Relaxed point defects in Cd4ZnSe5 (R3m)

Each is one defect in a periodic cell, named by the atoms that it adds and removes. Nearby atoms may have rearranged, and its site needn't be the most stable one. Unless it was free, the lattice is the bulk crystal's, which may come from another functional.

Cd in place of one Se atom (Cd29Se34Zn7, charge -1, atomic moments summing to 0.5 μB), relaxed in r2SCAN:
70
Lattice="-8.527 -7.3846 0 2.1317 -11.0769 0 0 -2.4615 17.5241" pbc="T T T"
Cd -3.938 -14.75 0.045
Cd -6.913 -11.607 0.193
Cd 0.044 -6.641 0.152
Se -6.379 -18.443 2.602
Se -2.107 -11.068 2.601
Se -4.253 -7.408 2.615
Se -2.082 -3.708 2.612
Se -4.196 -14.783 2.695
Se -0.031 -7.404 2.733
Se -6.387 -11.061 2.757
Cd 0.028 -12.312 3.536
Cd -6.377 -15.995 3.573
Cd -4.221 -12.305 3.586
Cd -6.39 -8.581 3.601
Cd -2.156 -8.648 3.634
Cd -4.192 -4.952 3.588
Cd 0.021 -4.951 3.666
Se -6.386 -16 6.243
Se 0.027 -12.294 6.204
Se -4.245 -4.919 6.248
Se -4.248 -12.308 6.257
Se -6.393 -8.611 6.262
Se -2.152 -8.62 6.288
Se -0.009 -4.94 6.3
Zn -4.246 -17.23 6.925
Zn -6.382 -13.55 6.947
Zn -2.091 -13.523 6.905
Zn 0.003 -9.846 6.929
Zn 0.01 -2.479 6.916
Zn -4.267 -9.861 6.968
Zn -2.144 -6.158 6.967
Se -2.072 -13.499 9.346
Se -4.262 -17.227 9.363
Se -6.402 -13.543 9.388
Se -4.269 -9.853 9.42
Se -0.026 -9.844 9.378
Se -2.173 -6.13 9.41
Se 0.007 -2.522 9.351
Cd -6.406 -18.512 10.2
Cd -4.208 -14.739 10.225
Cd -0.037 -7.373 10.308
Cd -6.391 -11.094 10.374
Cd -2.139 -11.08 10.399
Cd -4.286 -7.389 10.36
Cd -2.127 -3.676 10.396
Se -6.42 -18.596 12.811
Se -4.203 -14.72 12.837
Se -0.059 -7.369 12.936
Se -0.001 -14.704 13.029
Se -6.398 -11.08 13.008
Se -2.195 -11.106 13.045
Se -4.274 -7.369 12.996
Cd -6.359 -16.068 13.585
Cd -2.15 -15.978 13.929
Cd -6.417 -8.595 13.949
Cd -0.008 -12.234 14.046
Cd -2.146 -8.631 13.976
Cd -0.015 -4.925 13.958
Cd -4.328 -12.366 14.053
Cd -6.08 -16.313 16.216
Se -1.945 -15.782 16.559
Se -2.365 -8.683 16.607
Se -6.355 -8.629 16.589
Se 0.011 -4.827 16.595
Se -4.548 -12.677 16.671
Se 0.049 -11.839 16.667
Cd 2.037 -13.401 17.452
Cd -2.076 -13.265 17.453
Cd -4.42 -10.172 17.481
Cd -2.1 -6.177 17.451

Cd in place of one Se atom (Cd29Se34Zn7, charge -3, atomic moments summing to 0.5 μB), relaxed in r2SCAN:
70
Lattice="-8.527 -7.3846 0 2.1317 -11.0769 0 0 -2.4615 17.5241" pbc="T T T"
Cd -6.624 -10.882 0.064
Cd 0.669 -7.58 0.314
Se -6.389 -18.397 2.612
Se -4.245 -14.783 2.648
Se -2.148 -11.089 2.599
Se -4.246 -7.347 2.619
Se -2.131 -3.664 2.578
Se -6.393 -10.989 2.74
Se -0.037 -7.411 2.882
Cd 0.015 -12.286 3.526
Cd -4.27 -12.325 3.562
Cd -2.206 -8.667 3.629
Cd -6.388 -8.533 3.609
Cd -4.235 -4.891 3.59
Cd -0.008 -4.876 3.57
Cd -6.342 -15.972 3.685
Se -4.249 -12.298 6.234
Se 0.031 -12.289 6.195
Se -0.006 -4.919 6.242
Se -6.377 -16.001 6.324
Se -6.391 -8.589 6.274
Se -2.153 -8.632 6.291
Se -4.26 -4.909 6.254
Zn -6.385 -13.52 6.903
Zn -2.094 -13.515 6.88
Zn -4.272 -9.856 6.949
Zn 0.006 -9.858 6.929
Zn -2.134 -6.148 6.911
Zn 0.013 -2.474 6.912
Zn -4.231 -17.235 6.978
Se -6.395 -13.522 9.345
Se -2.058 -13.47 9.319
Se -4.239 -17.234 9.42
Se -4.274 -9.838 9.404
Se 0.002 -9.846 9.373
Se -2.174 -6.135 9.358
Se -0.013 -2.498 9.357
Cd -4.197 -14.715 10.198
Cd -6.392 -18.502 10.297
Cd -0.028 -7.36 10.267
Cd -6.402 -11.084 10.35
Cd -2.13 -11.049 10.382
Cd -4.245 -7.39 10.422
Cd -2.147 -3.698 10.384
Se -4.101 -14.665 12.797
Se -6.379 -18.52 12.904
Se 0.024 -7.385 12.866
Se -6.389 -11.104 12.973
Se -2.121 -11.041 13.009
Se -2.17 -3.713 13.014
Se -4.196 -7.418 13.057
Cd -6.211 -15.975 13.733
Cd -6.385 -8.628 13.938
Cd -0.002 -4.966 13.929
Cd -2.188 -16.023 14.04
Cd -4.248 -12.308 14.005
Cd 0.018 -12.307 13.957
Cd -2.011 -8.602 14.075
Cd -6.491 -15.619 16.312
Se -6.282 -8.86 16.55
Se -0.254 -4.771 16.546
Se -0.194 -12.305 16.592
Se -4.3 -12.239 16.634
Se -2.521 -16.226 16.652
Se -1.693 -8.676 16.692
Cd -2.267 -13.732 17.429
Cd 2.035 -13.417 17.442
Cd -2.326 -6.203 17.396
Cd -4.967 -17.579 17.508
Cd -3.948 -9.771 17.462

Zn in place of one Se atom (Cd28Se34Zn8, charge +2), loosely relaxed in r2SCAN:
70
Lattice="-8.527 -7.3846 0 2.1317 -11.0769 0 0 -2.4615 17.5241" pbc="T T T"
Zn -6.366 -13.604 1.314
Se -6.385 -18.52 2.618
Se -4.379 -14.691 2.638
Se -6.411 -11.144 2.631
Se -2.097 -11.009 2.613
Se -4.282 -7.371 2.59
Se 0.087 -7.318 2.64
Se -2.206 -3.668 2.602
Cd -0.013 -12.305 3.629
Cd -6.373 -8.615 3.63
Cd -2.159 -8.578 3.619
Cd -4.269 -4.949 3.619
Cd -6.416 -16.149 3.712
Cd -4.176 -12.192 3.698
Cd -0.108 -4.834 3.69
Se -4.291 -4.907 6.247
Se -6.395 -16 6.312
Se -4.251 -12.295 6.306
Se 0.006 -12.291 6.26
Se -6.39 -8.617 6.263
Se -2.119 -8.587 6.253
Se -0.011 -4.912 6.298
Zn -4.256 -17.249 6.981
Zn -6.389 -13.535 6.969
Zn -2.1 -13.529 6.963
Zn 0 -9.852 6.984
Zn -4.238 -9.83 6.964
Zn -2.146 -6.137 6.96
Zn 0.005 -2.458 6.959
Se -4.277 -17.223 9.423
Se -6.401 -13.55 9.414
Se -2.097 -13.521 9.397
Se -4.259 -9.836 9.399
Se -0.004 -9.828 9.425
Se -2.18 -6.127 9.395
Se 0.001 -2.485 9.395
Cd -6.406 -18.502 10.286
Cd -4.222 -14.743 10.288
Cd -6.379 -11.084 10.308
Cd -2.135 -11.069 10.327
Cd -4.282 -7.392 10.333
Cd -0.056 -7.35 10.291
Cd -2.126 -3.688 10.366
Se -6.41 -18.535 12.969
Se -4.198 -14.738 12.972
Se -6.398 -11.061 12.959
Se -2.156 -11.106 12.977
Se -4.233 -7.394 12.98
Se -0.059 -7.347 12.978
Se -2.125 -3.689 13.007
Cd -6.391 -16.008 13.294
Cd -2.099 -16.038 13.905
Cd -4.3 -12.285 13.926
Cd -0.048 -12.317 13.928
Cd -2.133 -8.676 13.911
Cd -6.353 -8.613 13.881
Cd 0.024 -4.886 13.916
Se -6.442 -8.579 16.538
Se -2.147 -15.903 16.558
Se -4.359 -12.391 16.572
Se 0.094 -12.234 16.578
Se -2.125 -8.653 16.565
Se 0.036 -5.022 16.563
Cd -6.425 -13.805 17.407
Cd 0.08 -9.756 17.431
Cd -4.177 -17.235 17.467
Cd -2.099 -13.418 17.49
Cd -8.501 -9.936 17.504
Cd -4.315 -9.895 17.46
Cd -2.168 -6.169 17.476

Zn in place of one Se atom (Cd28Se34Zn8, charge +4), relaxed in r2SCAN:
70
Lattice="-8.527 -7.3846 0 2.1317 -11.0769 0 0 -2.4615 17.5241" pbc="T T T"
Cd -3.738 -15.058 0.11
Cd -0.505 -7.658 0.138
Cd -6.37 -10.497 0.156
Zn -6.397 -13.527 2.433
Se -4.274 -7.386 2.506
Se -6.374 -18.626 2.569
Se -4.339 -14.717 2.648
Se -2.003 -10.944 2.564
Se -2.321 -3.63 2.564
Se -6.406 -11.162 2.688
Se 0.072 -7.32 2.671
Cd -6.402 -16.323 3.728
Cd -0.012 -12.304 3.68
Cd -3.958 -12.152 3.734
Cd -2.314 -8.629 3.748
Cd -4.182 -5.066 3.733
Cd -0.309 -4.733 3.739
Cd -6.339 -8.428 3.755
Se -6.4 -16.007 6.278
Se -4.255 -12.298 6.282
Se -0.003 -12.298 6.269
Se -6.395 -8.632 6.308
Se -2.123 -8.588 6.303
Se -4.3 -4.921 6.293
Se -0.017 -4.921 6.281
Zn -6.393 -13.541 6.939
Zn -4.28 -17.252 7.005
Zn -2.112 -13.525 6.965
Zn 0.006 -9.862 6.984
Zn -4.239 -9.842 6.988
Zn -2.155 -6.13 6.989
Zn -0.029 -2.467 6.969
Se -4.282 -17.226 9.414
Se -6.402 -13.549 9.356
Se -2.102 -13.522 9.373
Se -4.264 -9.85 9.393
Se 0.006 -9.838 9.397
Se -2.169 -6.136 9.394
Se -0.009 -2.497 9.376
Cd -4.233 -14.739 10.235
Cd -0.036 -7.363 10.246
Cd -6.404 -18.514 10.252
Cd -6.393 -11.092 10.263
Cd -2.126 -11.069 10.282
Cd -4.282 -7.396 10.286
Cd -2.137 -3.694 10.325
Se -6.397 -18.544 12.919
Se -4.191 -14.748 12.907
Se -2.158 -11.112 12.926
Se -6.396 -11.046 12.91
Se -4.217 -7.41 12.931
Se -0.046 -7.354 12.918
Se -2.125 -3.7 12.964
Cd -6.382 -16.018 13.171
Cd -2.102 -16.053 13.795
Cd -4.313 -12.299 13.798
Cd -0.042 -12.318 13.801
Cd -2.111 -8.686 13.809
Cd -6.341 -8.597 13.802
Cd 0.037 -4.896 13.794
Se -2.104 -15.954 16.477
Se -4.211 -12.35 16.481
Se 0.042 -12.299 16.48
Se -6.459 -8.636 16.484
Se -2.143 -8.562 16.491
Se 0.004 -4.946 16.479
Cd -4.28 -9.859 17.329
Cd -2.078 -13.537 17.455
Cd -2.109 -6.119 17.458
Cd -0.033 -2.493 17.462

Zn in place of one Se atom (Cd28Se34Zn8, charge -2), relaxed in r2SCAN:
70
Lattice="-8.527 -7.3846 0 2.1317 -11.0769 0 0 -2.4615 17.5241" pbc="T T T"
Cd -4.157 -14.331 0.075
Cd -6.641 -11.792 0.24
Se -6.384 -18.43 2.58
Se -2.113 -11.074 2.598
Se -4.252 -7.41 2.591
Se -0.028 -7.399 2.616
Se -2.072 -3.705 2.61
Se -4.181 -14.784 2.738
Se -6.376 -11.064 2.803
Cd -6.397 -15.969 3.539
Cd 0.03 -12.306 3.522
Cd -4.212 -12.317 3.622
Cd -6.398 -8.56 3.577
Cd -2.13 -8.633 3.584
Cd -4.181 -4.964 3.57
Cd 0.02 -4.984 3.628
Se -6.395 -15.998 6.226
Se 0.022 -12.302 6.204
Se -4.244 -4.919 6.246
Se -4.237 -12.306 6.292
Se -6.395 -8.608 6.251
Se -2.152 -8.619 6.259
Se -0.007 -4.953 6.278
Zn -4.248 -17.223 6.917
Zn -2.088 -13.538 6.941
Zn 0 -9.846 6.917
Zn 0.011 -2.491 6.904
Zn -6.38 -13.553 6.952
Zn -4.264 -9.852 6.971
Zn -2.147 -6.16 6.959
Se 0.011 -2.536 9.34
Se -4.263 -17.212 9.354
Se -6.388 -13.543 9.393
Se -2.078 -13.521 9.385
Se -4.271 -9.852 9.424
Se -0.031 -9.852 9.363
Se -2.183 -6.135 9.394
Cd -6.398 -18.514 10.184
Cd -4.217 -14.747 10.324
Cd -0.035 -7.372 10.282
Cd -6.395 -11.095 10.407
Cd -2.138 -11.085 10.412
Cd -4.297 -7.386 10.372
Cd -2.11 -3.69 10.417
Se -6.42 -18.637 12.774
Se -4.331 -14.821 12.92
Se -0.103 -7.356 12.887
Se 0.004 -14.75 13.044
Se -6.393 -11.079 13.037
Se -2.2 -11.128 13.05
Se -4.307 -7.373 12.995
Cd -6.563 -16.176 13.791
Cd -2.182 -15.975 13.95
Cd -4.327 -12.429 14.048
Cd 0.008 -12.263 14.029
Cd -6.441 -8.589 14.018
Cd -2.163 -8.629 13.956
Cd 0.003 -4.957 14.023
Zn -6.141 -16.293 16.201
Se -1.884 -15.789 16.567
Se 0.082 -11.891 16.649
Se -2.389 -8.646 16.579
Se -6.374 -8.417 16.644
Se -4.509 -12.606 16.684
Se 0.175 -4.908 16.653
Cd 2.116 -13.441 17.387
Cd -2.049 -13.282 17.424
Cd -4.489 -10.07 17.424
Cd -2.022 -6.154 17.437
Cd 0.079 -9.116 17.46

Zn in place of one Se atom (Cd28Se34Zn8, charge -4), loosely relaxed in r2SCAN:
70
Lattice="-8.527 -7.3846 0 2.1317 -11.0769 0 0 -2.4615 17.5241" pbc="T T T"
Cd 0.499 -7.482 0.312
Se -6.401 -11.083 2.477
Se -6.393 -18.457 2.626
Se -4.244 -14.844 2.628
Se -2.171 -11.141 2.599
Se -4.271 -7.408 2.648
Se -2.118 -3.717 2.596
Se -0.053 -7.475 2.935
Cd -4.343 -12.364 3.499
Cd -0.004 -12.332 3.525
Cd -6.404 -8.707 3.542
Cd 0.056 -4.912 3.528
Cd -4.233 -4.945 3.598
Cd -6.336 -16.028 3.673
Cd -2.229 -8.732 3.651
Se -4.269 -12.297 6.188
Se 0.02 -12.301 6.2
Se -6.397 -8.61 6.222
Se 0 -4.91 6.219
Se -6.384 -16.012 6.322
Se -2.153 -8.643 6.316
Se -4.26 -4.92 6.264
Zn -6.389 -13.523 6.889
Zn -2.121 -13.522 6.862
Zn -4.279 -9.863 6.93
Zn 0.012 -9.873 6.946
Zn -2.123 -6.151 6.915
Zn 0.016 -2.472 6.912
Zn -4.235 -17.259 6.957
Se -6.403 -13.515 9.341
Se -2.098 -13.476 9.311
Se -4.269 -17.254 9.407
Se -4.289 -9.832 9.391
Se 0.017 -9.847 9.394
Se -2.151 -6.128 9.372
Se -0.018 -2.452 9.371
Cd -4.227 -14.748 10.219
Cd -0.013 -7.367 10.327
Cd -6.398 -18.489 10.446
Cd -6.416 -11.076 10.356
Cd -2.137 -11.045 10.362
Cd -4.25 -7.376 10.41
Cd -2.153 -3.675 10.368
Se -4.101 -14.609 12.821
Se 0.076 -7.346 12.937
Se -6.377 -18.285 13.042
Se -0.048 -14.676 12.997
Se -6.392 -11.029 12.979
Se -2.077 -10.967 12.987
Se -4.221 -7.361 13.043
Cd -0.039 -4.892 13.883
Cd -2.161 -15.963 14.036
Cd -4.2 -12.219 13.961
Cd 0.067 -12.206 14.006
Cd -6.427 -8.542 13.952
Cd -6.148 -15.702 14.115
Cd -2.029 -8.526 14.062
Se -0.226 -4.772 16.502
Se -2.416 -16.244 16.637
Zn -6.457 -15.886 16.559
Se -0.188 -12.311 16.633
Se -4.252 -12.235 16.583
Se -6.314 -8.901 16.552
Se -1.785 -8.685 16.677
Cd -6.572 -13.515 17.173
Cd -4.821 -17.554 17.432
Cd -2.26 -13.76 17.42
Cd -2.253 -6.206 17.408
Cd 2.026 -13.441 17.468
Cd -4.005 -9.773 17.494

Zn in place of one Se atom (Cd28Se34Zn8, charge +1, atomic moments summing to 0.5 μB), relaxed in r2SCAN:
70
Lattice="-8.527 -7.3846 0 2.1317 -11.0769 0 0 -2.4615 17.5241" pbc="T T T"
Cd -4.282 -14.659 0.015
Zn -6.274 -13.631 1.445
Se -6.344 -18.533 2.607
Se -6.344 -11.218 2.564
Se -2.039 -11.056 2.588
Se -4.215 -7.448 2.605
Se 0.167 -7.364 2.556
Se -2.113 -3.736 2.597
Se -4.195 -14.796 2.791
Cd 0.044 -12.364 3.585
Cd -6.342 -8.664 3.579
Cd -2.066 -8.632 3.587
Cd -6.347 -16.14 3.693
Cd -4.117 -12.258 3.67
Cd -4.142 -5.028 3.663
Cd -0.009 -4.927 3.662
Se 0.025 -12.323 6.236
Se -6.372 -8.652 6.228
Se -2.093 -8.615 6.236
Se -6.378 -16.031 6.311
Se -4.228 -12.316 6.296
Se -4.237 -4.955 6.294
Se 0.018 -4.942 6.284
Zn -2.084 -13.559 6.946
Zn -4.227 -9.856 6.947
Zn 0.017 -2.485 6.935
Zn -4.236 -17.278 6.954
Zn -6.37 -13.557 6.957
Zn 0.012 -9.879 6.963
Zn -2.104 -6.173 6.97
Se -4.265 -17.246 9.398
Se -6.385 -13.551 9.403
Se -2.089 -13.53 9.385
Se -0.003 -9.856 9.411
Se -4.244 -9.844 9.389
Se -2.14 -6.142 9.408
Se 0.016 -2.5 9.375
Cd -6.396 -18.514 10.286
Cd -4.215 -14.765 10.276
Cd -6.366 -11.084 10.328
Cd -4.263 -7.393 10.327
Cd -0.019 -7.38 10.306
Cd -2.132 -11.087 10.359
Cd -2.115 -3.689 10.369
Se -4.221 -14.712 12.948
Se -6.431 -18.526 12.958
Se -0.034 -14.705 13.011
Se -2.195 -11.096 13.005
Se -6.427 -11.041 12.976
Se -4.281 -7.353 12.969
Se -0.102 -7.33 12.981
Cd -6.417 -15.988 13.292
Cd -6.378 -8.59 13.948
Cd -2.203 -8.648 13.947
Cd -0.031 -4.853 13.949
Cd -2.125 -16.003 13.953
Cd -4.341 -12.274 14.007
Cd -0.068 -12.267 14.029
Se -2.195 -15.831 16.589
Se -4.547 -12.497 16.628
Se 0.02 -11.95 16.645
Se -2.281 -8.656 16.58
Se -6.456 -8.509 16.589
Se -0.087 -4.88 16.584
Cd 0.224 -9.26 17.223
Cd -6.737 -14.028 17.268
Cd -2.145 -13.296 17.447
Cd -2.254 -6.154 17.446
Cd 2.039 -13.457 17.472
Cd -4.425 -9.977 17.47

Zn in place of one Se atom (Cd28Se34Zn8, charge +3, atomic moments summing to 0.5 μB), relaxed in r2SCAN:
70
Lattice="-8.527 -7.3846 0 2.1317 -11.0769 0 0 -2.4615 17.5241" pbc="T T T"
Cd -3.948 -14.936 0.092
Cd -6.387 -10.857 0.089
Cd -0.255 -7.52 0.087
Zn -6.399 -13.513 1.62
Se -6.385 -18.553 2.607
Se -2.06 -10.995 2.602
Se -4.272 -7.381 2.555
Se -2.238 -3.66 2.598
Se -4.372 -14.7 2.677
Se -6.397 -11.176 2.709
Se 0.101 -7.306 2.685
Cd -6.403 -16.202 3.722
Cd -0.011 -12.309 3.656
Cd -4.077 -12.199 3.729
Cd -2.217 -8.605 3.674
Cd -6.361 -8.524 3.684
Cd -4.231 -4.998 3.667
Cd -0.185 -4.8 3.731
Se -6.399 -16.008 6.301
Se -4.253 -12.299 6.308
Se 0.001 -12.302 6.266
Se -6.391 -8.631 6.279
Se -2.12 -8.591 6.271
Se -4.296 -4.915 6.263
Se -0.014 -4.922 6.304
Zn -4.268 -17.252 6.979
Zn -6.39 -13.542 6.959
Zn -2.109 -13.532 6.962
Zn 0 -9.861 6.975
Zn -4.24 -9.835 6.97
Zn -2.158 -6.138 6.966
Zn -0.012 -2.463 6.961
Se -4.277 -17.228 9.403
Se -6.398 -13.546 9.388
Se -2.099 -13.524 9.383
Se -4.26 -9.839 9.391
Se -0.001 -9.835 9.401
Se -2.173 -6.131 9.386
Se -0.004 -2.494 9.381
Cd -6.404 -18.507 10.254
Cd -4.227 -14.746 10.253
Cd -6.385 -11.082 10.285
Cd -2.132 -11.07 10.297
Cd -4.279 -7.389 10.302
Cd -0.043 -7.359 10.255
Cd -2.132 -3.692 10.344
Se -6.403 -18.541 12.927
Se -4.191 -14.742 12.927
Se -2.158 -11.106 12.946
Se -6.398 -11.045 12.935
Se -0.058 -7.344 12.93
Se -4.227 -7.395 12.95
Se -2.129 -3.694 12.988
Cd -6.389 -16.009 13.192
Cd -6.348 -8.592 13.849
Cd -2.105 -16.044 13.866
Cd -4.31 -12.292 13.855
Cd -0.045 -12.311 13.863
Cd -2.124 -8.676 13.855
Cd 0.032 -4.889 13.854
Se -2.134 -15.942 16.532
Se -4.263 -12.357 16.524
Se 0.066 -12.289 16.529
Se -6.451 -8.612 16.519
Se -2.136 -8.603 16.526
Se 0.008 -4.986 16.523
Cd -4.294 -9.866 17.413
Cd -2.089 -13.491 17.49
Cd -2.145 -6.149 17.485
Cd -0.001 -2.528 17.5

Zn in place of one Se atom (Cd28Se34Zn8, charge -1, atomic moments summing to 0.5 μB), relaxed in r2SCAN:
70
Lattice="-8.527 -7.3846 0 2.1317 -11.0769 0 0 -2.4615 17.5241" pbc="T T T"
Cd 0.109 -6.677 0.108
Cd -6.893 -11.594 0.181
Se -6.387 -18.433 2.604
Se -4.216 -14.774 2.617
Se -2.118 -11.06 2.6
Se -4.26 -7.398 2.618
Se -2.098 -3.697 2.614
Se -6.4 -11.059 2.749
Se -0.029 -7.388 2.708
Cd 0.018 -12.301 3.539
Cd -6.374 -15.974 3.562
Cd -4.234 -12.319 3.566
Cd -6.398 -8.576 3.595
Cd -2.153 -8.634 3.622
Cd -4.226 -4.931 3.567
Cd 0.004 -4.942 3.662
Se -6.387 -16 6.235
Se -4.253 -12.311 6.242
Se 0.02 -12.293 6.208
Se -4.251 -4.916 6.235
Se -6.393 -8.61 6.257
Se -2.151 -8.615 6.28
Se -0.011 -4.934 6.3
Zn -4.247 -17.228 6.924
Zn -6.383 -13.551 6.945
Zn -2.1 -13.524 6.907
Zn 0.002 -9.844 6.931
Zn 0.008 -2.472 6.923
Zn -4.267 -9.863 6.96
Zn -2.144 -6.156 6.967
Se -4.257 -17.231 9.364
Se -6.405 -13.549 9.386
Se -2.082 -13.508 9.351
Se -4.265 -9.857 9.412
Se -0.024 -9.845 9.381
Se -2.158 -6.14 9.414
Se 0.008 -2.507 9.36
Cd -6.403 -18.496 10.23
Cd -4.22 -14.748 10.244
Cd -0.024 -7.383 10.347
Cd -6.39 -11.098 10.366
Cd -2.136 -11.084 10.4
Cd -4.279 -7.393 10.363
Cd -2.126 -3.68 10.387
Se -6.398 -18.576 12.845
Se -4.207 -14.747 12.858
Se 0.024 -14.714 13.024
Se -6.39 -11.107 13.002
Se -2.182 -11.113 13.046
Se -4.261 -7.381 13
Se 0.002 -7.416 12.974
Cd -6.299 -16.102 13.771
Cd -2.127 -15.979 13.92
Cd -6.404 -8.628 13.94
Cd -4.311 -12.382 14.047
Cd 0.011 -12.244 14.041
Cd -2.126 -8.633 13.977
Cd -0.005 -4.961 13.957
Zn -6.133 -16.187 16.28
Se -1.986 -15.795 16.555
Se -2.324 -8.689 16.613
Se -6.361 -8.623 16.579
Se -0.012 -4.849 16.599
Se -4.548 -12.651 16.671
Se 0.057 -11.861 16.666
Cd -4.085 -17.162 17.449
Cd -2.079 -13.278 17.45
Cd 2.05 -13.419 17.454
Cd -4.405 -10.138 17.484
Cd -2.141 -6.179 17.456

Se in place of one Zn atom (Cd64Se81Zn15, charge +2), relaxed in r2SCAN:
160
Lattice="-17.054 0 0 -8.527 -14.7692 0 -8.527 4.9231 17.5241" pbc="T T T"
Cd -17.056 -14.765 -0.001
Cd -17.057 -7.383 -0.001
Cd -12.793 -7.38 -0.002
Cd -4.266 -7.379 -0.002
Se -23.46 -11.072 2.636
Se -10.654 -11.074 2.637
Se -8.53 -7.377 2.632
Se -19.185 -3.679 2.636
Se -14.924 -3.678 2.635
Se -10.659 -3.686 2.634
Se -6.398 -3.686 2.634
Se -17.055 0.008 2.64
Se -12.8 0.004 2.636
Se -4.257 0.003 2.636
Se -19.199 -11.074 2.658
Se -14.912 -11.077 2.657
Se -21.332 -7.371 2.654
Se -17.055 -7.374 2.661
Se -12.781 -7.371 2.653
Se -8.53 -0.004 2.656
Cd -17.057 -12.304 3.532
Cd -19.198 -8.605 3.545
Cd -14.914 -8.609 3.542
Cd -25.584 -12.308 3.6
Cd -21.343 -12.312 3.582
Cd -12.772 -12.314 3.584
Cd -23.466 -8.617 3.582
Cd -10.649 -8.619 3.581
Cd -21.317 -4.901 3.579
Cd -17.054 -4.899 3.578
Cd -12.795 -4.901 3.578
Cd -8.529 -4.917 3.583
Cd -19.181 -1.222 3.596
Cd -14.931 -1.222 3.598
Cd -10.679 -1.231 3.577
Cd -6.383 -1.231 3.576
Se -21.349 -12.321 6.247
Se -12.753 -12.32 6.248
Se -23.474 -8.601 6.244
Se -10.635 -8.598 6.241
Se -21.328 -4.888 6.24
Se -17.051 -4.882 6.244
Se -12.774 -4.89 6.238
Se -8.525 -4.909 6.24
Se -10.665 -1.243 6.238
Se -6.388 -1.243 6.238
Se -17.056 -12.471 6.257
Se -25.578 -12.31 6.257
Se -19.354 -8.523 6.253
Se -14.748 -8.521 6.251
Se -19.172 -1.222 6.254
Se -14.923 -1.22 6.255
Zn -25.587 -9.861 6.946
Se -17.05 -9.859 6.917
Zn -23.453 -6.131 6.949
Zn -10.649 -6.129 6.945
Zn -21.298 -2.43 6.944
Zn -21.459 -9.909 6.97
Zn -12.648 -9.908 6.972
Zn -19.195 -5.994 6.966
Zn -14.909 -5.99 6.965
Zn -8.53 -2.465 6.954
Zn -17.046 -2.422 6.958
Zn -12.803 -2.437 6.951
Zn -10.796 1.146 6.973
Zn -6.251 1.146 6.975
Zn -19.146 1.213 6.957
Zn -14.953 1.213 6.96
Se -17.051 -9.853 9.289
Se -25.579 -9.836 9.388
Se -21.356 -9.818 9.397
Se -12.747 -9.82 9.399
Se -23.46 -6.138 9.387
Se -19.218 -6.128 9.392
Se -14.885 -6.126 9.391
Se -10.648 -6.138 9.384
Se -21.317 -2.457 9.385
Se -17.053 -2.45 9.398
Se -12.789 -2.455 9.391
Se -8.528 -2.465 9.39
Se -19.18 1.234 9.397
Se -14.928 1.235 9.4
Se -10.663 1.196 9.398
Se -6.392 1.192 9.398
Cd -19.349 -11.163 10.349
Cd -14.755 -11.166 10.35
Cd -25.583 -7.381 10.34
Cd -17.051 -7.206 10.338
Cd -23.446 -3.681 10.344
Cd -10.665 -3.684 10.345
Cd -27.675 -11.088 10.36
Cd -23.482 -11.087 10.36
Cd -21.355 -7.356 10.365
Cd -12.754 -7.357 10.363
Cd -19.186 -3.654 10.358
Cd -14.922 -3.654 10.359
Cd -21.284 -0.017 10.362
Cd -17.056 0.005 10.358
Cd -12.825 -0.014 10.363
Cd -8.532 -0.032 10.366
Se -17.053 -7.409 12.946
Se -27.711 -11.072 12.99
Se -23.449 -11.072 12.99
Se -19.164 -11.059 12.954
Se -14.941 -11.061 12.955
Se -25.582 -7.376 12.979
Se -21.331 -7.371 12.992
Se -12.777 -7.371 12.99
Se -23.452 -3.687 12.981
Se -19.186 -3.688 12.988
Se -14.923 -3.688 12.989
Se -10.658 -3.688 12.982
Se -21.317 0.004 12.991
Se -17.054 0.004 12.991
Se -12.791 0.005 12.992
Se -8.528 -0.009 12.993
Cd -27.701 -8.614 13.942
Cd -23.464 -8.614 13.941
Cd -19.206 -8.599 13.935
Cd -14.902 -8.6 13.934
Cd -25.583 -4.919 13.938
Cd -21.323 -4.905 13.943
Cd -17.056 -4.931 13.918
Cd -12.789 -4.907 13.943
Cd -23.443 -1.236 13.944
Cd -19.182 -1.225 13.943
Cd -14.928 -1.226 13.943
Cd -10.669 -1.236 13.944
Cd -8.528 2.444 13.935
Cd -21.322 2.467 13.924
Cd -17.055 2.46 13.943
Cd -12.786 2.469 13.923
Se -31.978 -8.611 16.567
Se -27.712 -8.609 16.584
Se -23.452 -8.61 16.583
Se -19.184 -8.611 16.568
Se -29.845 -4.916 16.584
Se -25.582 -4.919 16.585
Se -21.321 -4.917 16.585
Se -17.056 -4.926 16.557
Se -27.713 -1.228 16.585
Se -23.452 -1.228 16.585
Se -19.188 -1.227 16.58
Se -14.923 -1.227 16.58
Se -25.581 2.469 16.567
Se -21.322 2.469 16.562
Se -17.054 2.469 16.581
Se -12.785 2.47 16.561
Cd -29.846 -9.844 17.513
Cd -21.319 -9.843 17.513
Cd -17.055 -9.841 17.521
Cd -23.452 -6.15 17.519
Cd -27.715 -6.149 17.52
Cd -19.187 -6.148 17.515
Cd -14.927 -6.149 17.514
Cd -17.057 -2.465 17.508
Cd -23.449 1.236 17.513
Cd -19.191 1.237 17.51
Cd -14.919 1.237 17.509
Cd -10.661 1.236 17.513
